Relaxed structures: Pm-3m ScAl3(111) on I-42m Cu2CdSnS4(103)

4 cells of ScAl3(111) on 2 of Cu2CdSnS4(103), with [10-1] along [010]; the film is strained by −0.4% and −3.6% in the plane and +1.0% along its normal. The learned potential PET-MAD placed the film on the substrate, for up to three pairs of terminations. DFT then relaxed up to 6 Å on each side of the interface, with the rest of the substrate held and the rest of the film rigid, and the same atoms of each slab alone.

The interface (60 Al, 16 Cd, 32 Cu, 64 S, 20 Sc and 16 Sn atoms), relaxed in r2SCAN+rVV10:
208
Lattice="5.559 0 0 0 19.8994 0 0 0 48" pbc="T T F"
S 1.44 4.508 6.595
S 4.22 14.458 6.595
S 1.763 0.429 7.166
S 4.543 10.379 7.166
Cu 5.519 5.867 7.289
Cu 2.74 15.816 7.289
Cd 0.376 2.361 7.567
Cd 3.156 12.311 7.567
S 3.922 6.999 8.123
S 1.143 16.948 8.123
Cu 3.119 9.232 8.295
Cu 0.34 19.182 8.295
Sn 2.778 4.881 8.591
Sn 5.557 14.831 8.591
S 4.047 2.866 9.147
S 1.268 12.815 9.147
Cu 2.57 1.009 9.193
Cu 5.349 10.958 9.193
S 1.377 9.266 9.654
S 4.156 19.215 9.654
Cd 0.015 7.168 10.108
Cd 2.795 17.118 10.108
S 1.421 5.133 10.616
S 4.2 15.083 10.616
Cu 5.532 3.353 10.839
Cu 2.753 13.303 10.839
S 1.346 1.516 11.094
S 4.125 11.465 11.094
Sn 2.777 9.516 11.628
Sn 5.556 19.466 11.628
S 4.122 7.563 12.165
S 1.342 17.512 12.165
Cu 2.78 5.707 12.382
Cu 0 15.656 12.382
S 4.217 3.93 12.65
S 1.437 13.88 12.65
Cd 2.78 1.896 13.14
Cd 0 11.846 13.14
S 1.437 9.812 13.629
S 4.217 19.762 13.629
Cu 0 8.036 13.898
Cu 2.78 17.986 13.898
S 1.342 6.18 14.115
S 4.122 16.129 14.115
Sn 0 4.226 14.656
Sn 2.78 14.175 14.656
S 1.342 2.272 15.198
S 4.122 12.222 15.198
Cu 0 0.416 15.415
Cu 2.78 10.365 15.415
S 4.217 8.589 15.683
S 1.437 18.539 15.683
Cd 2.78 6.555 16.173
Cd 0 16.505 16.173
S 4.217 4.521 16.662
S 1.437 14.471 16.662
Cu 2.78 2.745 16.931
Cu 0 12.695 16.931
S 4.122 0.889 17.148
S 1.342 10.838 17.148
Sn 0 8.885 17.689
Sn 2.78 18.834 17.689
S 1.342 6.931 18.23
S 4.122 16.88 18.23
Cu 0 5.074 18.447
Cu 2.78 15.024 18.447
S 1.437 3.298 18.716
S 4.217 13.248 18.716
Cd 0 1.264 19.206
Cd 2.78 11.214 19.206
S 4.217 9.18 19.695
S 1.437 19.13 19.695
Cu 2.78 7.404 19.964
Cu 0 17.354 19.964
S 4.122 5.548 20.181
S 1.342 15.497 20.181
Sn 2.78 3.594 20.722
Sn 0 13.543 20.722
S 4.122 1.64 21.263
S 1.342 11.589 21.263
Cu 0 9.733 21.48
Cu 2.78 19.683 21.48
S 1.437 7.957 21.749
S 4.217 17.906 21.749
Cd 0 5.923 22.238
Cd 2.78 15.873 22.238
S 1.437 3.889 22.728
S 4.217 13.839 22.728
Cu 0 2.113 22.997
Cu 2.78 12.063 22.997
S 1.342 0.257 23.213
S 4.122 10.206 23.213
Sn 2.78 8.252 23.755
Sn 0 18.202 23.755
S 4.122 6.298 24.296
S 1.342 16.248 24.296
Cu 2.78 4.442 24.513
Cu 0 14.392 24.513
S 4.213 2.635 24.738
S 1.481 12.621 24.777
Cd 5.433 10.784 25.34
Cd 2.552 0.847 25.405
S 1.396 8.709 25.727
S 4.057 18.651 25.65
Cu 0.146 6.805 25.918
Cu 2.894 16.699 25.937
S 1.348 4.897 26.2
S 4.081 14.788 26.193
Sn 5.158 3.271 26.944
Sn 2.412 13.078 27.081
Cu 2.876 9.194 27.409
S 1.178 17.36 27.364
Cu 5.367 19.319 27.414
S 1.149 1.289 27.544
S 4.157 7.198 27.581
S 4.166 11.114 27.557
Cd 3.01 4.951 28.086
Cd 5.402 15.38 28.201
S 4.014 19.52 29.341
Sn 4.482 8.622 29.469
S 1.448 9.619 29.51
Sn 1.888 18.062 29.525
Cu 1.918 0.904 29.725
Cu 5.347 11.413 29.657
S 0.781 13.632 29.947
S 3.416 15.979 29.865
S 1.184 5.653 30.027
S 4.029 3.399 30.097
Al 5.353 4.559 31.632
Sc 5.376 19.402 31.646
Al 2.538 9.592 31.709
Sc 2.499 14.443 31.744
Al 1.163 1.997 31.849
Sc 2.58 4.529 31.838
Al 1.194 7.083 31.827
Al 3.916 11.947 31.765
Al 3.947 1.974 31.909
Sc 5.344 9.525 31.919
Al 1.154 11.967 31.859
Al 5.287 14.421 31.92
Al 3.997 16.908 31.885
Al 2.616 19.587 31.922
Al 4.053 6.985 31.981
Al 1.06 16.886 32.03
Al 1.194 0.402 34.184
Al 4.006 0.372 34.235
Al 2.615 2.858 34.188
Sc 5.392 2.908 34.209
Al 1.169 5.393 34.172
Sc 2.557 7.864 34.184
Al 1.168 10.329 34.229
Al 3.938 10.357 34.222
Al 2.558 12.843 34.218
Al 3.939 15.294 34.201
Sc 2.573 17.79 34.208
Al 5.362 17.84 34.245
Al 3.943 5.358 34.267
Al 5.322 7.868 34.27
Sc 5.332 12.796 34.262
Al 1.169 15.27 34.251
Sc 2.569 1.212 36.603
Al 5.348 1.212 36.603
Al 1.179 3.699 36.603
Al 3.959 3.699 36.603
Al 2.569 6.187 36.603
Sc 5.348 6.187 36.603
Al 1.179 8.674 36.603
Al 3.959 8.674 36.603
Sc 2.569 11.162 36.603
Al 5.348 11.162 36.603
Al 1.179 13.649 36.603
Al 3.959 13.649 36.603
Al 2.569 16.136 36.603
Sc 5.348 16.136 36.603
Al 1.179 18.624 36.603
Al 3.959 18.624 36.603
Sc 2.568 4.535 38.931
Sc 5.348 9.509 38.931
Sc 2.568 14.484 38.931
Sc 5.348 19.459 38.931
Al 1.181 2.045 38.995
Al 3.953 2.044 38.996
Al 5.349 4.549 38.997
Al 1.174 7.019 38.996
Al 3.961 7.02 38.995
Al 2.569 9.524 38.997
Al 1.181 11.995 38.995
Al 3.953 11.993 38.996
Al 5.349 14.499 38.997
Al 1.174 16.968 38.996
Al 3.961 16.97 38.995
Al 2.569 19.474 38.997
Sc 5.345 2.9 41.322
Sc 2.566 7.875 41.322
Sc 5.345 12.85 41.322
Sc 2.566 17.825 41.322
Al 1.188 0.418 41.431
Al 3.948 0.417 41.425
Al 2.567 2.866 41.407
Al 1.168 5.392 41.425
Al 3.968 5.393 41.431
Al 5.347 7.841 41.407
Al 1.188 10.367 41.431
Al 3.948 10.367 41.425
Al 2.567 12.816 41.407
Al 1.168 15.342 41.425
Al 3.968 15.342 41.431
Al 5.347 17.791 41.407

The strained slab of Pm-3m ScAl3(111) alone (60 Al and 20 Sc atoms), relaxed in r2SCAN+rVV10:
80
Lattice="5.559 0 0 0 19.8994 0 0 0 23.04" pbc="T T F"
Al 1.179 2.051 6.622
Al 3.941 2.051 6.623
Al 1.162 7.026 6.623
Al 3.958 7.026 6.622
Al 1.179 12.001 6.622
Al 3.941 12.001 6.623
Al 1.162 16.976 6.623
Al 3.958 16.976 6.622
Al 5.339 4.581 6.66
Al 2.56 9.556 6.66
Al 5.339 14.53 6.66
Al 2.56 19.505 6.66
Sc 2.56 4.55 6.816
Sc 5.339 9.524 6.816
Sc 2.56 14.499 6.816
Sc 5.339 19.474 6.816
Al 1.185 0.417 9.114
Al 3.934 0.417 9.114
Al 2.56 2.878 9.112
Al 1.155 5.392 9.114
Al 3.965 5.392 9.114
Al 5.339 7.853 9.112
Al 1.185 10.367 9.114
Al 3.934 10.367 9.114
Al 2.56 12.828 9.112
Al 1.155 15.342 9.114
Al 3.965 15.342 9.114
Al 5.339 17.803 9.112
Sc 5.339 2.893 9.174
Sc 2.56 7.868 9.174
Sc 5.339 12.843 9.174
Sc 2.56 17.818 9.174
Sc 2.56 1.247 11.52
Al 5.339 1.247 11.52
Al 1.17 3.734 11.52
Al 3.95 3.734 11.52
Al 2.56 6.221 11.52
Sc 5.339 6.221 11.52
Al 1.17 8.709 11.52
Al 3.95 8.709 11.52
Sc 2.56 11.196 11.52
Al 5.339 11.196 11.52
Al 1.17 13.684 11.52
Al 3.95 13.684 11.52
Al 2.56 16.171 11.52
Sc 5.339 16.171 11.52
Al 1.17 18.659 11.52
Al 3.95 18.659 11.52
Sc 2.559 4.569 13.847
Sc 5.338 9.544 13.847
Sc 2.559 14.519 13.847
Sc 5.338 19.494 13.847
Al 1.172 2.08 13.912
Al 3.944 2.079 13.913
Al 5.34 4.584 13.913
Al 1.164 7.053 13.913
Al 3.952 7.055 13.912
Al 2.56 9.559 13.913
Al 1.172 12.029 13.912
Al 3.944 12.028 13.913
Al 5.34 14.533 13.913
Al 1.164 17.003 13.913
Al 3.952 17.004 13.912
Al 2.56 19.508 13.913
Sc 5.336 2.935 16.238
Sc 2.556 7.91 16.238
Sc 5.336 12.884 16.238
Sc 2.556 17.859 16.238
Al 1.179 0.453 16.347
Al 3.939 0.452 16.341
Al 2.558 2.901 16.324
Al 1.159 5.427 16.341
Al 3.958 5.427 16.347
Al 5.338 7.876 16.324
Al 1.179 10.402 16.347
Al 3.939 10.402 16.341
Al 2.558 12.851 16.324
Al 1.159 15.376 16.341
Al 3.958 15.377 16.347
Al 5.338 17.826 16.324

The interface (60 Al, 16 Cd, 32 Cu, 64 S, 20 Sc and 16 Sn atoms), relaxed in r2SCAN+rVV10:
208
Lattice="5.559 0 0 0 19.8994 0 0 0 50.4" pbc="T T F"
S 4.041 6.797 7.698
S 1.261 16.747 7.698
S 4.191 2.835 8.509
S 1.412 12.785 8.509
Sn 3.199 4.939 8.78
Sn 0.42 14.889 8.78
S 1.479 9.309 9.216
S 4.258 19.259 9.216
Cu 3.093 1.235 9.571
Cd 0.037 7.326 9.609
Cu 0.314 11.184 9.571
Cd 2.816 17.275 9.609
S 1.323 5.151 10.257
S 4.102 15.101 10.257
Cu 5.364 3.387 10.392
Cu 2.584 13.337 10.392
S 1.262 1.57 10.755
S 4.041 11.52 10.755
Sn 2.769 9.493 11.225
Sn 5.548 19.443 11.225
S 4.149 7.566 11.76
S 1.369 17.515 11.76
Cu 2.773 5.741 11.965
Cu 5.553 15.691 11.965
S 4.175 3.93 12.286
S 1.395 13.88 12.286
Cd 2.768 1.87 12.762
Cd 5.548 11.819 12.762
S 1.437 9.812 13.246
S 4.217 19.762 13.246
Cu 0 8.036 13.515
Cu 2.78 17.986 13.515
S 1.342 6.18 13.732
S 4.122 16.129 13.732
Sn 0 4.226 14.273
Sn 2.78 14.175 14.273
S 1.342 2.272 14.815
S 4.122 12.222 14.815
Cu 0 0.416 15.031
Cu 2.78 10.365 15.031
S 4.217 8.589 15.3
S 1.437 18.539 15.3
Cd 2.78 6.555 15.79
Cd 0 16.505 15.79
S 4.217 4.521 16.279
S 1.437 14.471 16.279
Cu 2.78 2.745 16.548
Cu 0 12.695 16.548
S 4.122 0.889 16.765
S 1.342 10.838 16.765
Sn 0 8.885 17.306
Sn 2.78 18.834 17.306
S 1.342 6.931 17.847
S 4.122 16.88 17.847
Cu 0 5.074 18.064
Cu 2.78 15.024 18.064
S 1.437 3.298 18.333
S 4.217 13.248 18.333
Cd 0 1.264 18.822
Cd 2.78 11.214 18.822
S 4.217 9.18 19.312
S 1.437 19.13 19.312
Cu 2.78 7.404 19.581
Cu 0 17.354 19.581
S 4.122 5.548 19.797
S 1.342 15.497 19.797
Sn 2.78 3.594 20.339
Sn 0 13.543 20.339
S 4.122 1.64 20.88
S 1.342 11.589 20.88
Cu 0 9.733 21.097
Cu 2.78 19.683 21.097
S 1.437 7.957 21.366
S 4.217 17.906 21.366
Cd 0 5.923 21.855
Cd 2.78 15.873 21.855
S 1.437 3.889 22.345
S 4.217 13.839 22.345
Cu 0 2.113 22.613
Cu 2.78 12.063 22.613
S 1.342 0.257 22.83
S 4.122 10.206 22.83
Sn 2.78 8.252 23.372
Sn 0 18.202 23.372
S 4.122 6.298 23.913
S 1.342 16.248 23.913
Cu 2.78 4.442 24.13
Cu 0 14.392 24.13
S 4.217 2.666 24.399
S 1.437 12.615 24.399
Cd 2.78 0.632 24.888
Cd 0 10.582 24.888
S 1.437 8.548 25.378
S 4.217 18.498 25.378
Cu 0 6.772 25.646
Cu 2.78 16.721 25.646
S 1.342 4.915 25.863
S 4.122 14.865 25.863
Sn 0 2.978 26.381
Sn 2.764 12.931 26.456
S 1.103 0.867 26.833
Cu 2.917 9.184 27.035
S 4.237 11.085 27.001
Cu 5.438 18.865 27.327
S 1.434 17.206 27.393
S 4.326 7.47 27.454
Cd 2.862 5.548 27.865
Cd 0.034 15.176 27.885
Cu 2.849 1.195 28.086
S 3.915 3.166 28.235
S 1.67 13.339 28.642
S 1.476 9.654 28.721
Cu 0.149 11.563 28.701
S 3.912 19.367 28.958
S 0.883 5.536 29.386
Sn 2.542 17.35 29.639
Cu 5.495 3.426 29.735
Sn 5.482 7.928 29.717
S 4.401 15.62 30.11
Cd 2.129 10.997 30.712
Cd 3.952 1.395 30.759
Cu 3.205 13.729 30.796
S 4.676 11.795 30.881
S 1.334 2.219 31.008
Cu 0.633 16.599 31.196
Cu 1.392 4.708 31.337
S 0.232 18.904 31.431
S 2.97 7.436 31.478
Al 1.741 13.211 32.894
Sc 3.099 15.711 32.902
Al 1.534 8.314 33.047
Al 4.444 8.314 33.038
Al 4.475 13.233 32.981
Sc 0.322 0.816 33.115
Al 4.4 3.29 33.133
Sc 0.201 10.781 33.086
Al 1.739 18.183 33.081
Al 4.409 18.206 33.149
Al 1.7 3.264 33.189
Al 0.248 5.629 33.257
Sc 3.03 5.771 33.283
Al 2.982 10.66 33.275
Al 0.33 15.545 33.287
Al 3.113 0.744 33.35
Al 0.236 2.441 35.498
Sc 0.243 7.377 35.501
Al 3.03 7.465 35.516
Al 1.622 9.9 35.529
Al 0.283 12.399 35.473
Sc 3.072 12.364 35.518
Al 1.701 14.844 35.468
Al 4.431 14.868 35.493
Al 3.054 17.297 35.537
Al 1.647 19.831 35.538
Al 4.453 19.838 35.527
Sc 3.017 2.428 35.602
Al 1.645 4.916 35.605
Al 4.419 4.889 35.59
Al 4.445 9.89 35.552
Sc 0.278 17.348 35.562
Al 1.654 1.571 37.919
Al 4.434 1.571 37.919
Sc 0.265 4.058 37.919
Al 3.044 4.058 37.919
Al 1.654 6.546 37.919
Al 4.434 6.546 37.919
Al 0.265 9.033 37.919
Sc 3.044 9.033 37.919
Al 1.654 11.52 37.919
Al 4.434 11.52 37.919
Sc 0.265 14.008 37.919
Al 3.044 14.008 37.919
Al 1.654 16.495 37.919
Al 4.434 16.495 37.919
Al 0.265 18.983 37.919
Sc 3.044 18.983 37.919
Sc 0.264 0.736 40.246
Sc 3.043 5.71 40.246
Sc 0.264 10.685 40.246
Sc 3.043 15.66 40.246
Al 3.044 0.721 40.312
Al 1.649 3.226 40.312
Al 4.436 3.225 40.311
Al 0.265 5.696 40.312
Al 1.656 8.2 40.311
Al 4.428 8.201 40.312
Al 3.044 10.671 40.312
Al 1.649 13.176 40.312
Al 4.436 13.175 40.311
Al 0.265 15.646 40.312
Al 1.656 18.15 40.311
Al 4.428 18.151 40.312
Sc 3.041 2.37 42.637
Sc 0.261 7.345 42.637
Sc 3.041 12.32 42.637
Sc 0.261 17.295 42.637
Al 0.263 2.404 42.723
Al 1.643 4.853 42.74
Al 4.443 4.852 42.746
Al 3.042 7.378 42.723
Al 1.663 9.827 42.746
Al 4.423 9.828 42.74
Al 0.263 12.353 42.723
Al 1.643 14.803 42.74
Al 4.443 14.802 42.746
Al 3.042 17.328 42.723
Al 1.663 19.777 42.746
Al 4.423 19.777 42.74
